Relaxed structures from a DFT study of P substituting for Si at the (114)[1-10] symmetric tilt grain boundary in C11b MoSi2

They can include metastable forms and reference structures, such as a clean host or a free molecule. Learned potentials proposed many of the starting structures, and made any amorphous part.

A periodic cell (Mo48PSi95), relaxed in r2SCAN with the first 24 atoms held:
144
Lattice="6.792 -5.9819 0 6.792 5.9819 0 0 0 24.0344" pbc="T T T"
Si 7.597 -3.349 0.242
Si 5.333 2.633 0.242
Si 9.861 2.633 0.242
Mo 2.32 -0.952 0.492
Mo 6.848 -0.952 0.492
Mo 11.376 -0.952 0.492
Si 2.655 1.518 0.981
Si 7.183 1.518 0.981
Si 11.711 1.518 0.981
Si 4.716 -1.73 1.651
Si 9.244 -1.73 1.651
Si 6.98 4.252 1.651
Si 2.054 0.121 22.04
Si 6.582 0.121 22.04
Si 11.11 0.121 22.04
Si 6.552 -2.538 22.349
Si 4.288 3.444 22.349
Si 8.816 3.444 22.349
Mo 6.556 -5.119 22.925
Mo 4.292 0.863 22.925
Mo 8.82 0.863 22.925
Si 4.53 -1.563 23.307
Si 9.058 -1.563 23.307
Si 6.794 4.419 23.307
Mo 7.045 -5.204 2.061
Mo 4.781 0.779 2.061
Mo 9.31 0.779 2.061
Si 6.971 -2.638 2.556
Si 4.707 3.344 2.558
Si 9.235 3.345 2.558
Si 2.489 -0.053 3.008
Si 7.017 -0.052 3.007
Si 11.545 -0.053 3.007
Mo 4.741 -3.48 3.51
Mo 9.269 -3.48 3.51
Mo 7.005 2.503 3.511
Si 4.747 -0.906 4.05
Si 9.276 -0.906 4.05
Si 7.011 5.075 4.051
Si 7.006 -4.338 4.487
Si 4.742 1.646 4.489
Si 9.27 1.646 4.489
Mo 2.488 -1.776 4.992
Mo 7.017 -1.777 4.986
Mo 11.545 -1.776 4.993
Si 2.485 0.781 5.507
Si 7.014 0.781 5.504
Si 11.542 0.779 5.503
Si 4.751 -2.631 5.971
Si 9.278 -2.63 5.972
Si 7.014 3.352 5.976
Mo 0.224 -0.065 6.47
Mo 4.753 -0.062 6.466
Mo 9.283 -0.062 6.468
Si 7.016 -3.477 6.989
Si 4.752 2.506 7.006
Si 9.282 2.508 7.003
Si 2.488 -0.905 7.475
Si 7.018 -0.904 7.46
Si 11.544 -0.909 7.474
Mo 2.491 1.633 7.959
Mo 7.016 1.637 7.963
Mo 11.539 1.631 7.96
Si 4.749 -1.756 8.457
Si 9.278 -1.761 8.46
Si 7.012 4.225 8.478
Si 7.024 -5.205 8.905
Si 4.761 0.773 8.911
Si 9.285 0.776 8.909
Mo 7.008 -2.643 9.367
Mo 4.733 3.341 9.426
Mo 9.273 3.345 9.416
Si 2.501 -0.13 10.038
Si 7.031 -0.126 10.022
Si 11.553 -0.128 10.025
Si 4.801 -3.455 10.331
Si 9.259 -3.445 10.345
Si 7.057 2.523 10.331
Mo 4.823 -0.899 10.889
Mo 9.299 -0.894 10.908
Mo 7.055 5.115 10.918
Si 6.824 -4.406 11.271
Si 4.502 1.526 11.284
Si 9.073 1.545 11.296
Si 3.743 -2.636 12.249
Si 5.959 3.336 12.217
P 8.37 -2.539 12.348
Mo 6.72 0.949 12.518
Mo 11.308 0.947 12.492
Mo 2.154 1.03 12.537
Si 1.882 -1.509 12.996
Si 6.432 -1.544 12.974
Si 10.965 -1.503 13.047
Si 6.609 -4.276 13.681
Si 4.332 1.732 13.671
Si 8.857 1.717 13.676
Mo 4.269 -0.776 14.066
Mo 8.813 -0.781 14.106
Mo 6.542 5.2 14.083
Si 8.869 -3.351 14.609
Si 4.347 -3.343 14.564
Si 6.611 2.635 14.567
Si 2.048 0.048 15.032
Si 6.569 0.054 15.018
Si 11.1 0.061 15.034
Mo 6.58 -2.499 15.515
Mo 4.315 3.481 15.534
Mo 8.846 3.482 15.525
Si 6.58 -5.079 16.074
Si 4.316 0.907 16.067
Si 8.838 0.908 16.072
Si 4.319 -1.643 16.497
Si 8.847 -1.645 16.524
Si 6.586 4.332 16.51
Mo 2.046 1.774 17.022
Mo 6.572 1.774 17.012
Mo 11.106 1.777 17.008
Si 2.052 -0.785 17.524
Si 6.575 -0.782 17.523
Si 11.108 -0.782 17.529
Si 6.579 -3.357 17.996
Si 4.316 2.624 17.999
Si 8.842 2.627 17.991
Mo 4.313 0.058 18.487
Mo 8.84 0.061 18.491
Mo 13.369 0.059 18.491
Si 4.314 -2.511 19.02
Si 8.842 -2.512 19.026
Si 6.578 3.47 19.022
Si 2.052 0.9 19.493
Si 6.579 0.902 19.489
Si 11.106 0.903 19.489
Mo 2.055 -1.641 19.981
Mo 6.582 -1.639 19.98
Mo 11.11 -1.64 19.983
Si 6.582 -4.234 20.491
Si 4.318 1.748 20.491
Si 8.846 1.749 20.491
Si 4.313 -0.783 20.928
Si 8.841 -0.782 20.93
Si 6.577 5.199 20.93
Mo 4.328 -3.348 21.428
Mo 8.856 -3.349 21.43
Mo 6.592 2.633 21.429

A slab (Mo48PSi95, net moment 1.6 μB), relaxed in r2SCAN with the first 24 atoms held:
144
Lattice="6.792 -5.9819 0 6.792 5.9819 0 0 0 35.92" pbc="T T F"
Si 2.052 0.13 16.226
Si 6.58 0.13 16.226
Si 11.108 0.13 16.226
Si 6.548 -2.53 16.537
Si 4.284 3.452 16.537
Si 8.812 3.452 16.537
Mo 6.553 -5.111 17.121
Mo 4.289 0.871 17.121
Mo 8.817 0.871 17.121
Si 4.532 -1.551 17.494
Si 9.06 -1.551 17.494
Si 6.796 4.431 17.494
Si 7.612 -3.339 18.455
Si 5.348 2.643 18.455
Si 9.876 2.643 18.455
Mo 2.321 -0.945 18.718
Mo 6.849 -0.945 18.718
Mo 11.377 -0.945 18.718
Si 2.659 1.523 19.21
Si 7.187 1.523 19.21
Si 11.715 1.523 19.21
Si 4.719 -1.729 19.872
Si 9.247 -1.729 19.872
Si 6.983 4.253 19.872
Si 4.022 -2.664 6.495
Si 8.549 -2.664 6.495
Si 6.285 3.318 6.495
Mo 2.046 0.941 6.883
Mo 6.574 0.941 6.883
Mo 11.102 0.941 6.883
Si 1.989 -1.564 7.262
Si 6.517 -1.564 7.262
Si 11.045 -1.564 7.262
Si 6.567 -4.23 7.659
Si 4.303 1.752 7.659
Si 8.831 1.752 7.659
Mo 4.311 -0.801 8.266
Mo 8.839 -0.801 8.266
Mo 6.575 5.181 8.266
Si 4.335 -3.384 8.798
Si 8.863 -3.384 8.798
Si 6.599 2.598 8.798
Si 2.05 0.057 9.235
Si 6.578 0.057 9.235
Si 11.106 0.057 9.235
Mo 6.578 -2.504 9.714
Mo 4.314 3.478 9.714
Mo 8.842 3.478 9.714
Si 6.58 -5.055 10.209
Si 4.316 0.927 10.209
Si 8.844 0.928 10.209
Si 4.318 -1.641 10.687
Si 8.846 -1.641 10.687
Si 6.582 4.341 10.687
Mo 2.05 1.774 11.224
Mo 6.578 1.774 11.224
Mo 11.106 1.774 11.224
Si 2.053 -0.785 11.707
Si 6.58 -0.785 11.707
Si 11.108 -0.785 11.707
Si 6.58 -3.359 12.182
Si 4.316 2.623 12.182
Si 8.844 2.623 12.182
Mo 4.315 0.063 12.678
Mo 8.843 0.063 12.678
Mo 13.371 0.063 12.678
Si 4.314 -2.508 13.21
Si 8.842 -2.508 13.21
Si 6.578 3.474 13.21
Si 2.051 0.905 13.679
Si 6.579 0.905 13.679
Si 11.107 0.905 13.679
Mo 2.054 -1.634 14.178
Mo 6.582 -1.634 14.178
Mo 11.11 -1.634 14.178
Si 6.581 -4.227 14.678
Si 4.317 1.755 14.678
Si 8.845 1.755 14.678
Si 4.311 -0.773 15.113
Si 8.839 -0.773 15.113
Si 6.575 5.209 15.113
Mo 4.327 -3.341 15.626
Mo 8.855 -3.341 15.626
Mo 6.59 2.641 15.626
Mo 7.045 -5.199 20.281
Mo 4.781 0.783 20.283
Mo 9.308 0.784 20.283
Si 6.971 -2.632 20.781
Si 4.707 3.348 20.781
Si 9.233 3.349 20.783
Si 2.487 -0.049 21.236
Si 7.015 -0.045 21.24
Si 11.543 -0.048 21.235
Mo 4.736 -3.474 21.73
Mo 9.266 -3.475 21.729
Mo 7.001 2.51 21.737
Si 4.744 -0.904 22.273
Si 9.27 -0.903 22.272
Si 7.007 5.082 22.279
Si 7.001 -4.332 22.712
Si 4.738 1.647 22.713
Si 9.265 1.65 22.717
Mo 2.483 -1.771 23.217
Mo 7.011 -1.768 23.21
Mo 11.539 -1.773 23.211
Si 2.476 0.786 23.732
Si 11.534 0.787 23.732
Si 7.006 0.792 23.751
Si 4.741 -2.627 24.195
Si 9.272 -2.632 24.194
Si 7.01 3.357 24.211
Mo 0.217 -0.055 24.686
Mo 4.742 -0.062 24.69
Mo 9.272 -0.063 24.688
Si 7.009 -3.478 25.218
Si 4.748 2.508 25.227
Si 9.268 2.51 25.244
Si 2.466 -0.899 25.714
Si 7.006 -0.904 25.715
Si 11.546 -0.907 25.694
Mo 2.475 1.643 26.177
Mo 11.534 1.647 26.171
Mo 7.009 1.655 26.213
Si 4.757 -1.775 26.675
Si 9.266 -1.785 26.67
Si 7.01 4.231 26.704
Si 4.698 0.762 27.112
Si 9.292 0.766 27.123
Si 7.004 -5.152 27.197
Mo 6.995 -2.64 27.623
Mo 4.749 3.339 27.637
Mo 9.285 3.329 27.678
Si 7.012 -0.12 28.243
Si 11.538 -0.086 28.2
Si 2.462 -0.04 28.276
Si 4.742 -3.421 28.621
Si 9.282 -3.446 28.61
Si 7.029 2.682 28.761
Mo 4.712 -0.898 29.026
Mo 9.309 -0.916 29.016
Mo 6.977 5.173 29.002
Si 9.082 1.439 29.438
Si 5.035 1.469 29.395
P 6.566 -4.378 29.638

A slab (Mo48PSi95, net moment 0.8 μB), relaxed in r2SCAN with the first 24 atoms held:
144
Lattice="6.792 -5.9819 0 6.792 5.9819 0 0 0 35.92" pbc="T T F"
Si 2.052 0.13 16.226
Si 6.58 0.13 16.226
Si 11.108 0.13 16.226
Si 6.548 -2.53 16.537
Si 4.284 3.452 16.537
Si 8.812 3.452 16.537
Mo 6.553 -5.111 17.121
Mo 4.289 0.871 17.121
Mo 8.817 0.871 17.121
Si 4.532 -1.551 17.494
Si 9.06 -1.551 17.494
Si 6.796 4.431 17.494
Si 7.612 -3.339 18.455
Si 5.348 2.643 18.455
Si 9.876 2.643 18.455
Mo 2.321 -0.945 18.718
Mo 6.849 -0.945 18.718
Mo 11.377 -0.945 18.718
Si 2.659 1.523 19.21
Si 7.187 1.523 19.21
Si 11.715 1.523 19.21
Si 4.719 -1.729 19.872
Si 9.247 -1.729 19.872
Si 6.983 4.253 19.872
Si 4.021 -2.664 6.495
Si 8.549 -2.664 6.495
Si 6.285 3.318 6.495
Mo 2.046 0.942 6.883
Mo 6.574 0.942 6.883
Mo 11.102 0.942 6.883
Si 1.989 -1.564 7.262
Si 6.517 -1.564 7.262
Si 11.045 -1.564 7.262
Si 6.567 -4.23 7.66
Si 4.303 1.752 7.66
Si 8.831 1.752 7.66
Mo 4.311 -0.801 8.267
Mo 8.839 -0.801 8.267
Mo 6.575 5.181 8.267
Si 4.335 -3.384 8.798
Si 8.863 -3.384 8.798
Si 6.599 2.598 8.798
Si 2.05 0.057 9.236
Si 6.578 0.057 9.236
Si 11.106 0.057 9.236
Mo 6.578 -2.504 9.715
Mo 4.314 3.478 9.715
Mo 8.842 3.478 9.715
Si 6.58 -5.054 10.209
Si 4.316 0.928 10.209
Si 8.844 0.928 10.209
Si 4.318 -1.641 10.687
Si 8.846 -1.641 10.687
Si 6.582 4.341 10.687
Mo 2.05 1.774 11.225
Mo 6.578 1.774 11.225
Mo 11.106 1.774 11.225
Si 2.052 -0.785 11.707
Si 6.58 -0.785 11.707
Si 11.108 -0.785 11.707
Si 6.58 -3.359 12.182
Si 4.316 2.623 12.182
Si 8.844 2.623 12.182
Mo 4.315 0.063 12.679
Mo 8.843 0.063 12.679
Mo 13.371 0.063 12.679
Si 4.314 -2.508 13.211
Si 8.842 -2.508 13.211
Si 6.578 3.474 13.211
Si 2.051 0.905 13.679
Si 6.579 0.905 13.679
Si 11.107 0.905 13.679
Mo 2.054 -1.634 14.179
Mo 6.582 -1.634 14.179
Mo 11.11 -1.634 14.179
Si 6.581 -4.227 14.678
Si 4.317 1.755 14.678
Si 8.845 1.755 14.678
Si 4.311 -0.773 15.113
Si 8.839 -0.773 15.113
Si 6.575 5.209 15.113
Mo 4.327 -3.341 15.627
Mo 8.854 -3.341 15.627
Mo 6.59 2.64 15.627
Mo 7.045 -5.198 20.286
Mo 4.781 0.784 20.286
Mo 9.309 0.783 20.285
Si 6.97 -2.632 20.782
Si 9.235 3.349 20.782
Si 4.708 3.35 20.782
Si 2.488 -0.048 21.234
Si 7.015 -0.047 21.236
Si 11.544 -0.047 21.236
Mo 4.738 -3.473 21.736
Mo 9.266 -3.474 21.736
Mo 7.002 2.508 21.736
Si 4.744 -0.903 22.273
Si 9.272 -0.902 22.271
Si 7.008 5.08 22.273
Si 7.002 -4.331 22.713
Si 4.74 1.651 22.713
Si 9.267 1.651 22.711
Mo 2.485 -1.769 23.217
Mo 7.012 -1.769 23.217
Mo 11.541 -1.769 23.216
Si 2.48 0.788 23.73
Si 7.008 0.791 23.74
Si 11.535 0.791 23.74
Si 4.745 -2.625 24.2
Si 9.274 -2.629 24.191
Si 7.01 3.357 24.201
Mo 0.222 -0.056 24.692
Mo 4.743 -0.056 24.692
Mo 9.274 -0.057 24.684
Si 7.003 -3.469 25.233
Si 4.753 2.514 25.233
Si 9.274 2.507 25.228
Si 2.48 -0.9 25.706
Si 7.004 -0.898 25.715
Si 11.541 -0.898 25.715
Mo 7.008 1.649 26.194
Mo 11.54 1.649 26.194
Mo 2.482 1.658 26.203
Si 9.274 -1.766 26.642
Si 4.752 -1.769 26.681
Si 7.003 4.213 26.681
Si 7.046 -5.222 27.118
Si 4.708 0.76 27.119
Si 9.273 0.765 27.109
Mo 7.025 -2.643 27.644
Mo 4.732 3.339 27.645
Mo 9.274 3.327 27.645
Si 2.481 -0.054 28.282
Si 7.007 -0.096 28.271
Si 11.541 -0.093 28.272
P 9.273 -3.388 28.585
Si 4.688 -3.368 28.662
Si 7.069 2.615 28.663
Mo 4.712 -0.881 29.034
Mo 9.274 -0.932 29.003
Mo 7.04 5.103 29.034
Si 6.632 -4.508 29.414
Si 9.279 1.449 29.427
Si 5.13 1.47 29.413

A slab (Mo48PSi95, net moment 1.2 μB), relaxed in r2SCAN with the first 24 atoms held:
144
Lattice="6.792 -5.9819 0 6.792 5.9819 0 0 0 35.92" pbc="T T F"
Si 2.052 0.13 16.226
Si 6.58 0.13 16.226
Si 11.108 0.13 16.226
Si 6.548 -2.53 16.537
Si 4.284 3.452 16.537
Si 8.812 3.452 16.537
Mo 6.553 -5.111 17.121
Mo 4.289 0.871 17.121
Mo 8.817 0.871 17.121
Si 4.532 -1.551 17.494
Si 9.06 -1.551 17.494
Si 6.796 4.431 17.494
Si 7.612 -3.339 18.455
Si 5.348 2.643 18.455
Si 9.876 2.643 18.455
Mo 2.321 -0.945 18.718
Mo 6.849 -0.945 18.718
Mo 11.377 -0.945 18.718
Si 2.659 1.523 19.21
Si 7.187 1.523 19.21
Si 11.715 1.523 19.21
Si 4.719 -1.729 19.872
Si 9.247 -1.729 19.872
Si 6.983 4.253 19.872
Si 4.021 -2.664 6.495
Si 8.549 -2.664 6.495
Si 6.285 3.318 6.495
Mo 2.046 0.942 6.883
Mo 6.574 0.941 6.883
Mo 11.102 0.941 6.883
Si 1.989 -1.564 7.262
Si 6.517 -1.564 7.262
Si 11.045 -1.564 7.262
Si 6.567 -4.23 7.66
Si 4.303 1.752 7.66
Si 8.831 1.752 7.66
Mo 4.311 -0.801 8.267
Mo 8.839 -0.801 8.267
Mo 6.575 5.181 8.267
Si 4.335 -3.384 8.798
Si 8.863 -3.384 8.798
Si 6.599 2.598 8.798
Si 2.05 0.057 9.236
Si 6.578 0.057 9.236
Si 11.106 0.057 9.236
Mo 6.578 -2.504 9.715
Mo 4.314 3.478 9.715
Mo 8.842 3.478 9.715
Si 6.58 -5.054 10.209
Si 4.316 0.928 10.209
Si 8.844 0.928 10.209
Si 4.318 -1.641 10.687
Si 8.846 -1.641 10.687
Si 6.582 4.341 10.687
Mo 2.05 1.774 11.225
Mo 6.578 1.774 11.225
Mo 11.106 1.774 11.225
Si 2.052 -0.785 11.707
Si 6.58 -0.785 11.707
Si 11.108 -0.785 11.707
Si 6.58 -3.359 12.182
Si 4.316 2.623 12.182
Si 8.844 2.623 12.182
Mo 4.315 0.063 12.679
Mo 8.843 0.063 12.679
Mo 13.371 0.063 12.679
Si 4.314 -2.508 13.211
Si 8.842 -2.508 13.211
Si 6.578 3.474 13.211
Si 2.051 0.905 13.679
Si 6.579 0.905 13.679
Si 11.107 0.905 13.679
Mo 2.054 -1.634 14.179
Mo 6.582 -1.634 14.179
Mo 11.11 -1.634 14.179
Si 6.581 -4.227 14.678
Si 4.317 1.755 14.678
Si 8.845 1.755 14.678
Si 4.311 -0.773 15.113
Si 8.839 -0.773 15.113
Si 6.575 5.209 15.113
Mo 4.327 -3.342 15.627
Mo 8.854 -3.342 15.627
Mo 6.59 2.64 15.627
Mo 7.044 -5.199 20.287
Mo 4.78 0.783 20.286
Mo 9.309 0.783 20.285
Si 6.97 -2.634 20.779
Si 4.707 3.35 20.783
Si 9.235 3.35 20.782
Si 2.487 -0.047 21.236
Si 7.015 -0.047 21.234
Si 11.544 -0.046 21.236
Mo 4.737 -3.473 21.736
Mo 9.265 -3.473 21.736
Mo 7.001 2.509 21.738
Si 4.743 -0.902 22.272
Si 9.272 -0.902 22.271
Si 7.007 5.08 22.275
Si 7.002 -4.333 22.713
Si 4.737 1.651 22.711
Si 9.267 1.651 22.711
Mo 2.483 -1.768 23.218
Mo 7.012 -1.771 23.211
Mo 11.541 -1.768 23.218
Si 2.477 0.79 23.74
Si 7.007 0.792 23.734
Si 11.536 0.79 23.74
Si 4.746 -2.626 24.196
Si 9.272 -2.625 24.197
Si 7.009 3.354 24.202
Mo 0.217 -0.061 24.695
Mo 4.749 -0.052 24.689
Mo 9.269 -0.052 24.688
Si 7.008 -3.477 25.228
Si 4.745 2.518 25.228
Si 9.272 2.517 25.227
Si 2.479 -0.895 25.716
Si 7.009 -0.916 25.677
Si 11.534 -0.893 25.718
Mo 7.008 1.631 26.208
Mo 2.476 1.655 26.198
Mo 11.539 1.655 26.197
Si 4.723 -1.765 26.663
Si 9.293 -1.765 26.665
Si 7.01 4.205 26.684
Si 7.006 -5.211 27.133
Si 4.746 0.789 27.109
Si 9.269 0.788 27.109
Mo 7.005 -2.613 27.639
Mo 4.737 3.353 27.636
Mo 9.283 3.352 27.635
Si 2.487 -0.088 28.273
P 7.003 -0.084 28.265
Si 11.531 -0.091 28.28
Si 7.007 2.58 28.629
Si 4.797 -3.359 28.664
Si 9.221 -3.359 28.662
Mo 4.832 -0.852 29.008
Mo 9.177 -0.853 29.007
Mo 7.011 5.096 29.034
Si 4.404 1.505 29.427
Si 9.621 1.498 29.427
Si 7.001 -4.497 29.463
